Relaxed structures from a DFT study of these cases:
- the reaction C4H9S* + H2O → BuSH + OH* at a full inhibitor layer of butanethiol (bound by BuSH + OH* → C4H9S* + H2O; 3.1 per nm²) on amorphous Ta2O5 with 4.7 OH per nm²
- H2O adsorbed on a full inhibitor layer of butanethiol (bound by BuSH + OH* → C4H9S* + H2O; 3.1 per nm²) on amorphous Ta2O5 with 4.7 OH per nm²

They can include metastable forms and reference structures, such as a clean host or a free molecule. Learned potentials proposed many of the starting structures, and made any amorphous part.

A slab (C16H46O63S4Ta24), relaxed in r2SCAN+rVV10 with the first 49 atoms held:
153
Lattice="11.1278 0 0 -0.443 11.4116 0 0 0 32.5" pbc="T T F"
H 3.724 9.519 6
H 2.882 7.387 6.176
O 2.842 9.295 6.318
O 2.924 6.495 6.567
H 0.595 9.244 6.573
H 1.854 0.684 7.546
O 0.745 9.534 7.479
H 6.773 5.905 7.679
O 9.882 7.999 7.74
O 7.698 6.181 7.752
O 4.599 10.291 7.785
O 2.536 0.328 8.125
O 4.84 5.154 8.054
Ta 2.679 9.712 8.248
Ta 3.183 6.081 8.387
O 7.596 0.341 8.471
O 9.711 10.951 8.577
H 5.228 4.593 8.747
O 1.61 5.16 8.701
O 10.525 2.332 8.774
O 10.202 5.142 8.752
Ta 9.133 6.652 8.841
O 3.209 7.957 8.753
Ta 5.841 0.005 9.033
O 1.934 2.64 8.963
Ta 10.502 9.309 9.037
O 4.866 1.625 9.154
Ta 9.224 1.087 9.33
Ta 0.371 3.85 9.551
O 7.918 2.576 9.663
O 1.227 9.525 9.707
Ta 3.028 1.444 9.814
O 8.508 8.423 9.819
O 3.427 10.754 9.916
O -0.254 7.551 10.129
O 3.652 5.793 10.381
O 8.093 5.995 10.474
O 5.946 4.169 10.618
O 5.814 10.594 10.649
Ta 7.89 4.029 10.814
O 9.86 3.814 10.904
O 9.649 0.663 11.041
O 5.704 8.032 10.97
O 10.435 9.963 11.014
O 1.763 1.004 11.234
O 3.557 2.826 11.165
O 1.224 3.877 11.188
Ta 7.494 7.897 11.373
O 2.809 8.551 11.393
Ta 4.325 4.608 11.557
Ta 0.799 8.439 11.554
Ta 4.371 9.51 11.562
Ta -0.229 11.4 12.239
O 1.298 6.797 12.51
O 7.636 9.394 12.503
O 3.794 11.147 12.529
O -0.058 2.016 12.587
O 7.973 3.494 12.574
Ta 1.933 2.711 12.699
O 10.215 8.05 12.685
O 1.005 9.974 12.718
O 5.373 5.511 12.888
Ta 9.963 3.547 13.036
O 2.923 4.615 12.995
O 7.701 6.803 13.002
O 9.924 5.387 13.082
O 4.832 8.907 13.294
O 3.579 2.267 13.609
O 9.684 10.989 13.641
O 1.636 0.854 13.769
O 0.774 3.923 13.816
Ta 3.499 0.377 14.078
Ta 1.686 5.795 14.067
Ta 9.631 7.042 14.103
Ta 8.108 10.192 14.21
O 7.438 0.309 14.267
Ta 6.521 5.896 14.324
O 2.983 7.109 14.628
O 9.325 3.121 14.769
O 0.14 6.696 14.942
O 8.648 8.484 14.954
O 3.053 10.054 15.017
Ta 4.145 8.512 15.062
O 6.424 4.205 15.173
O 4.927 0.863 15.324
O 8.338 5.748 15.256
O 5.639 7.131 15.315
O 6.087 9.743 15.483
H 1.518 2.572 15.737
Ta 6.622 0.505 16.049
H 3.254 2.829 16
Ta 8.106 3.888 16.058
H 6.363 9.224 16.252
C 2.259 3.016 16.407
S 2 4.829 16.431
O 7.377 2.177 16.512
H -0.093 4.457 16.584
S 8.605 11.027 16.613
O 10.11 4.267 16.945
H 10.408 8.808 16.994
H 1.449 0.47 17.088
H 3.203 0.614 17.215
H 7.918 8.797 17.261
H 4.648 6.273 17.402
S 3.903 8.569 17.506
C 2.259 0.871 17.711
C 8.538 9.575 17.715
O 5.59 11.267 17.727
C 2.13 2.392 17.787
H 10.041 4.715 17.8
H 5.094 10.445 17.924
H 0.579 6.882 18.018
C 9.926 9.008 17.956
H 1.161 2.656 18.228
C 4.605 7.017 18.197
H 9.197 7.016 18.246
S 7.583 4.689 18.306
H 2.9 2.798 18.451
H 5.625 7.219 18.53
H 10.55 9.749 18.469
H 9.014 2.094 18.636
H 8.066 9.9 18.645
H 6.539 2.576 18.815
C 9.855 7.721 18.767
H 2.731 6.328 18.946
C 0.097 7.097 18.975
H 1.877 10.536 18.999
C 2.235 0.209 19.083
H 4.454 4.499 19.091
C 7.291 3.185 19.318
C 3.738 6.505 19.333
H 0.038 6.164 19.543
H 0.759 7.771 19.525
H 1.308 0.441 19.614
C 8.552 2.383 19.586
H 10.032 0.073 19.722
H 3.068 0.563 19.696
H 9.375 7.917 19.733
H 7.544 0.508 19.835
C 4.283 5.204 19.912
H 9.28 3.01 20.115
H 3.653 7.263 20.12
H 6.861 3.554 20.252
C 8.263 1.12 20.39
H 5.264 5.388 20.364
H 2.369 4.368 20.478
C 9.531 0.323 20.661
C 3.337 4.59 20.934
H 8.878 10.802 21.189
H 10.238 0.897 21.265
H 7.779 1.386 21.337
H 3.734 3.658 21.343
H 3.161 5.274 21.769

A slab (C16H46O63S4Ta24), relaxed in r2SCAN+rVV10 with the first 49 atoms held:
153
Lattice="11.1278 0 0 -0.443 11.4116 0 0 0 32.5" pbc="T T F"
H 3.724 9.519 6
H 2.882 7.387 6.176
O 2.842 9.295 6.318
O 2.924 6.495 6.567
H 0.595 9.244 6.573
H 1.854 0.684 7.546
O 0.745 9.534 7.479
H 6.773 5.905 7.679
O 9.882 7.999 7.74
O 7.698 6.181 7.752
O 4.599 10.291 7.785
O 2.536 0.328 8.125
O 4.84 5.154 8.054
Ta 2.679 9.712 8.248
Ta 3.183 6.081 8.387
O 7.596 0.341 8.471
O 9.711 10.951 8.577
H 5.228 4.593 8.747
O 1.61 5.16 8.701
O 10.525 2.332 8.774
O 10.202 5.142 8.752
Ta 9.133 6.652 8.841
O 3.209 7.957 8.753
Ta 5.841 0.005 9.033
O 1.934 2.64 8.963
Ta 10.502 9.309 9.037
O 4.866 1.625 9.154
Ta 9.224 1.087 9.33
Ta 0.371 3.85 9.551
O 7.918 2.576 9.663
O 1.227 9.525 9.707
Ta 3.028 1.444 9.814
O 8.508 8.423 9.819
O 3.427 10.754 9.916
O -0.254 7.551 10.129
O 3.652 5.793 10.381
O 8.093 5.995 10.474
O 5.946 4.169 10.618
O 5.814 10.594 10.649
Ta 7.89 4.029 10.814
O 9.86 3.814 10.904
O 9.649 0.663 11.041
O 5.704 8.032 10.97
O 10.435 9.963 11.014
O 1.763 1.004 11.234
O 3.557 2.826 11.165
O 1.224 3.877 11.188
Ta 7.494 7.897 11.373
O 2.809 8.551 11.393
Ta 4.325 4.608 11.557
Ta 0.799 8.439 11.553
Ta 4.372 9.51 11.563
Ta -0.227 11.4 12.237
O 1.295 6.795 12.506
O 7.635 9.394 12.502
O 3.795 11.149 12.529
O -0.055 2.014 12.588
O 7.972 3.49 12.572
Ta 1.935 2.711 12.701
O 10.208 8.046 12.679
O 1.002 9.971 12.72
O 5.37 5.513 12.889
Ta 9.963 3.543 13.034
O 2.923 4.614 12.997
O 7.696 6.8 13.002
O 9.924 5.382 13.083
O 4.835 8.911 13.296
O 3.582 2.269 13.614
O 9.68 10.989 13.632
O 1.641 0.853 13.77
O 0.774 3.921 13.817
Ta 3.504 0.378 14.081
Ta 1.681 5.797 14.065
Ta 9.627 7.04 14.098
Ta 8.108 10.194 14.211
O 7.432 0.303 14.286
Ta 6.518 5.894 14.327
O 2.987 7.106 14.618
O 9.317 3.112 14.762
O 0.139 6.706 14.932
O 8.641 8.482 14.946
O 3.051 10.052 15.011
Ta 4.144 8.509 15.063
O 6.419 4.195 15.163
O 4.93 0.855 15.337
O 8.335 5.74 15.252
O 5.631 7.123 15.324
O 6.083 9.73 15.503
H 1.531 2.577 15.767
H 3.262 2.884 16.018
Ta 6.617 0.49 16.073
Ta 8.097 3.876 16.051
H 6.372 9.206 16.265
C 2.264 3.047 16.43
S 1.948 4.852 16.446
O 7.373 2.167 16.529
H -0.106 4.432 16.585
S 8.628 11.031 16.603
H 10.603 9.075 16.654
O 10.097 4.225 16.945
H 1.486 0.488 17.178
H 3.24 0.663 17.229
H 8.123 8.755 17.265
H 4.542 6.265 17.413
S 3.855 8.578 17.501
H 9.731 6.978 17.671
C 10.215 9.064 17.676
C 8.767 9.547 17.66
O 5.581 11.253 17.747
C 2.314 0.913 17.76
C 2.16 2.432 17.817
H 10.012 4.697 17.786
H 5.075 10.435 17.94
H 0.271 7.333 18.094
C 4.528 7.018 18.2
H -0.3 9.772 18.246
H 1.192 2.686 18.267
S 7.577 4.735 18.283
C 10.366 7.659 18.253
H 2.93 2.859 18.468
H 5.557 7.199 18.518
H 9.072 2.187 18.587
H 8.411 9.828 18.652
H 6.582 2.614 18.852
H 2.649 6.374 18.986
C 2.36 0.277 19.143
H 4.374 4.527 19.116
H 2.008 10.603 19.078
C 7.343 3.237 19.323
C 3.667 6.537 19.354
C 8.624 2.451 19.55
H 10.168 0.182 19.613
H 1.46 0.513 19.715
H 3.22 0.648 19.708
C 10.009 7.559 19.731
H 7.67 0.545 19.775
C 4.209 5.236 19.936
H 8.956 7.791 19.909
H 9.352 3.081 20.075
H 10.184 6.552 20.116
H 3.61 7.305 20.133
C 8.38 1.165 20.333
H 6.943 3.609 20.269
H 10.613 8.254 20.321
H 5.194 5.419 20.379
H 2.3 4.402 20.521
C 9.675 0.398 20.564
C 3.272 4.625 20.968
H 9.058 10.861 21.076
H 10.375 0.98 21.17
H 7.905 1.397 21.292
H 3.673 3.694 21.375
H 3.104 5.31 21.803

A slab (C16H44O62S4Ta24), relaxed in r2SCAN+rVV10 with the first 49 atoms held:
150
Lattice="11.1278 0 0 -0.443 11.4116 0 0 0 32.5" pbc="T T F"
H 3.724 9.519 6
H 2.882 7.387 6.176
O 2.842 9.295 6.318
O 2.924 6.495 6.567
H 0.595 9.244 6.573
H 1.854 0.684 7.546
O 0.745 9.534 7.479
H 6.773 5.905 7.679
O 9.882 7.999 7.74
O 7.698 6.181 7.752
O 4.599 10.291 7.785
O 2.536 0.328 8.125
O 4.84 5.154 8.054
Ta 2.679 9.712 8.248
Ta 3.183 6.081 8.387
O 7.596 0.341 8.471
O 9.711 10.951 8.577
H 5.228 4.593 8.747
O 1.61 5.16 8.701
O 10.525 2.332 8.774
O 10.202 5.142 8.752
Ta 9.133 6.652 8.841
O 3.209 7.957 8.753
Ta 5.841 0.005 9.033
O 1.934 2.64 8.963
Ta 10.502 9.309 9.037
O 4.866 1.625 9.154
Ta 9.224 1.087 9.33
Ta 0.371 3.85 9.551
O 7.918 2.576 9.663
O 1.227 9.525 9.707
Ta 3.028 1.444 9.814
O 8.508 8.423 9.819
O 3.427 10.754 9.916
O -0.254 7.551 10.129
O 3.652 5.793 10.381
O 8.093 5.995 10.474
O 5.946 4.169 10.618
O 5.814 10.594 10.649
Ta 7.89 4.029 10.814
O 9.86 3.814 10.904
O 9.649 0.663 11.041
O 5.704 8.032 10.97
O 10.435 9.963 11.014
O 1.763 1.004 11.234
O 3.557 2.826 11.165
O 1.224 3.877 11.188
Ta 7.494 7.897 11.373
O 2.809 8.551 11.393
Ta 4.314 4.61 11.554
Ta 0.804 8.421 11.564
Ta 4.366 9.515 11.563
Ta -0.221 11.391 12.235
O 1.313 6.812 12.513
O 7.638 9.388 12.51
O 3.786 11.164 12.534
O -0.043 2.024 12.584
O 7.995 3.503 12.587
Ta 1.948 2.719 12.706
O 10.215 8.053 12.705
O 1.009 9.974 12.719
O 2.902 4.613 12.937
O 5.355 5.537 12.871
Ta 10 3.567 13.003
O 9.95 5.398 13.017
O 7.697 6.795 12.993
O 4.833 8.942 13.301
O 9.681 10.984 13.63
O 3.581 2.287 13.653
O 1.645 0.861 13.775
O 0.783 3.928 13.847
Ta 3.502 0.39 14.09
Ta 1.698 5.79 14.102
Ta 9.62 7.019 14.094
Ta 8.117 10.179 14.222
O 7.443 0.299 14.302
Ta 6.489 5.904 14.307
O 2.961 7.185 14.598
O 9.367 3.122 14.783
O 0.108 6.604 14.948
O 8.644 8.46 14.962
Ta 4.135 8.541 15.065
O 3.043 10.08 15.057
O 6.289 4.224 15.197
O 8.321 5.663 15.166
O 5.64 7.164 15.28
O 4.924 0.838 15.372
O 6.12 9.725 15.493
H 1.745 2.714 15.708
Ta 8.006 3.781 15.9
Ta 6.608 0.443 16.085
S 2.597 4.923 16.212
H 6.395 9.176 16.241
O 7.306 2.152 16.568
C 1.831 3.312 16.615
S 8.653 11.041 16.592
H 2.205 0.566 16.949
H 10.413 8.625 16.886
H 0.813 3.499 16.973
H 3.687 2.502 17.335
H 4.876 6.257 17.313
H 8.036 8.849 17.422
S 3.991 8.487 17.528
C 2.64 2.558 17.657
C 10.132 9.062 17.848
C 8.725 9.633 17.751
O 5.637 11.16 17.756
C 2.096 1.149 17.875
H 5.158 10.32 17.943
S 8.61 4.676 17.996
H 0.601 6.772 17.981
H -0.278 9.868 18.037
H 1.017 1.198 18.062
C 4.875 6.985 18.121
H 9.665 1.912 18.348
H 5.909 7.261 18.343
H 2.633 3.111 18.603
H 8.379 10.01 18.716
H 3.874 0.379 18.837
H 9.415 7.283 18.812
H 4.893 4.401 18.897
C 0.435 7.28 18.935
C 10.226 8.007 18.945
C 2.798 0.425 19.015
H 7.405 2.844 19.009
H 3.156 6.162 19.087
H 1.265 7.975 19.079
H 1.993 10.812 19.128
C 8.342 3.349 19.242
C 9.496 2.37 19.329
C 4.198 6.381 19.337
H 10.415 2.908 19.59
H 10.273 11.311 19.614
C 4.903 5.091 19.749
H 0.484 6.529 19.727
H 10.059 8.485 19.917
H 8.342 0.7 20.022
H 2.639 0.947 19.962
H 5.957 5.303 19.96
H 8.213 3.886 20.185
H 4.19 7.093 20.169
C 9.214 1.276 20.354
C 10.408 0.354 20.558
H 3.198 4.221 20.764
H 0.138 0.906 20.947
C 4.254 4.429 20.956
H 4.739 3.482 21.204
H 8.935 1.733 21.31
H 9.737 10.962 21.26
H 4.307 5.074 21.836

A slab (C12H36O63S3Ta24), relaxed in r2SCAN+rVV10 with the first 49 atoms held:
138
Lattice="11.1278 0 0 -0.443 11.4116 0 0 0 32.5" pbc="T T F"
H 3.724 9.519 6
H 2.882 7.387 6.176
O 2.842 9.295 6.318
O 2.924 6.495 6.567
H 0.595 9.244 6.573
H 1.854 0.684 7.546
O 0.745 9.534 7.479
H 6.773 5.905 7.679
O 9.882 7.999 7.74
O 7.698 6.181 7.752
O 4.599 10.291 7.785
O 2.536 0.328 8.125
O 4.84 5.154 8.054
Ta 2.679 9.712 8.248
Ta 3.183 6.081 8.387
O 7.596 0.341 8.471
O 9.711 10.951 8.577
H 5.228 4.593 8.747
O 1.61 5.16 8.701
O 10.525 2.332 8.774
O 10.202 5.142 8.752
Ta 9.133 6.652 8.841
O 3.209 7.957 8.753
Ta 5.841 0.005 9.033
O 1.934 2.64 8.963
Ta 10.502 9.309 9.037
O 4.866 1.625 9.154
Ta 9.224 1.087 9.33
Ta 0.371 3.85 9.551
O 7.918 2.576 9.663
O 1.227 9.525 9.707
Ta 3.028 1.444 9.814
O 8.508 8.423 9.819
O 3.427 10.754 9.916
O -0.254 7.551 10.129
O 3.652 5.793 10.381
O 8.093 5.995 10.474
O 5.946 4.169 10.618
O 5.814 10.594 10.649
Ta 7.89 4.029 10.814
O 9.86 3.814 10.904
O 9.649 0.663 11.041
O 5.704 8.032 10.97
O 10.435 9.963 11.014
O 1.763 1.004 11.234
O 3.557 2.826 11.165
O 1.224 3.877 11.188
Ta 7.494 7.897 11.373
O 2.809 8.551 11.393
Ta 4.315 4.607 11.556
Ta 0.804 8.423 11.562
Ta 4.366 9.515 11.562
Ta -0.223 11.392 12.236
O 1.312 6.811 12.509
O 7.637 9.39 12.51
O 3.788 11.161 12.532
O -0.048 2.025 12.583
O 7.996 3.502 12.587
Ta 1.944 2.719 12.704
O 10.217 8.054 12.699
O 1.006 9.974 12.72
O 2.896 4.615 12.931
O 5.367 5.492 12.898
Ta 9.999 3.572 12.998
O 9.952 5.401 13.012
O 7.694 6.796 12.998
O 4.835 8.936 13.297
O 3.578 2.285 13.642
O 9.678 10.994 13.635
O 1.639 0.862 13.773
O 0.78 3.926 13.849
Ta 3.499 0.387 14.086
Ta 1.699 5.789 14.095
Ta 9.619 7.023 14.091
Ta 8.111 10.191 14.218
O 7.436 0.304 14.301
Ta 6.5 5.895 14.329
O 2.96 7.182 14.594
O 9.358 3.138 14.784
O 0.108 6.602 14.95
O 8.653 8.47 14.955
O 3.036 10.073 15.043
Ta 4.136 8.539 15.06
O 8.337 5.684 15.184
O 6.331 4.249 15.277
O 5.64 7.16 15.29
O 4.913 0.846 15.36
O 6.097 9.73 15.489
H 1.905 2.66 15.666
Ta 8.062 3.789 15.965
Ta 6.596 0.458 16.089
S 2.625 4.904 16.192
H 6.367 9.192 16.247
O 7.311 2.15 16.562
C 1.89 3.272 16.567
S 8.617 11.022 16.616
H 0.839 3.415 16.835
H 10.53 8.997 16.864
H 2.381 0.543 16.961
H 7.959 8.792 17.254
H 3.711 2.551 17.448
H 4.857 6.281 17.356
H 9.398 6.96 17.522
S 3.941 8.504 17.52
O 8.718 4.355 17.634
H 0.786 6.923 17.568
C 2.64 2.56 17.68
C 8.617 9.549 17.69
O 5.591 11.176 17.746
C 10.015 8.958 17.828
H 1.053 1.12 17.942
C 2.146 1.127 17.863
H 9.083 5.212 17.88
H 5.096 10.348 17.932
C 4.811 7.015 18.158
C 9.957 7.507 18.298
H 5.831 7.306 18.428
C 0.208 6.894 18.493
H 10.609 9.56 18.523
H 2.527 3.116 18.617
H 8.203 9.851 18.653
H 0.151 5.849 18.811
H 3.857 0.473 19.017
H 4.825 4.44 18.985
H 3.056 6.185 19.045
C 2.767 0.448 19.075
H 2.02 10.814 19.15
H 9.368 7.439 19.221
C 4.082 6.418 19.348
H 0.768 7.44 19.255
C 4.77 5.143 19.824
H 2.47 0.957 19.996
H 5.805 5.366 20.109
H 4.021 7.146 20.164
H 3.009 4.261 20.725
C 4.043 4.492 20.992
H 4.525 3.562 21.297
H 4.017 5.157 21.859
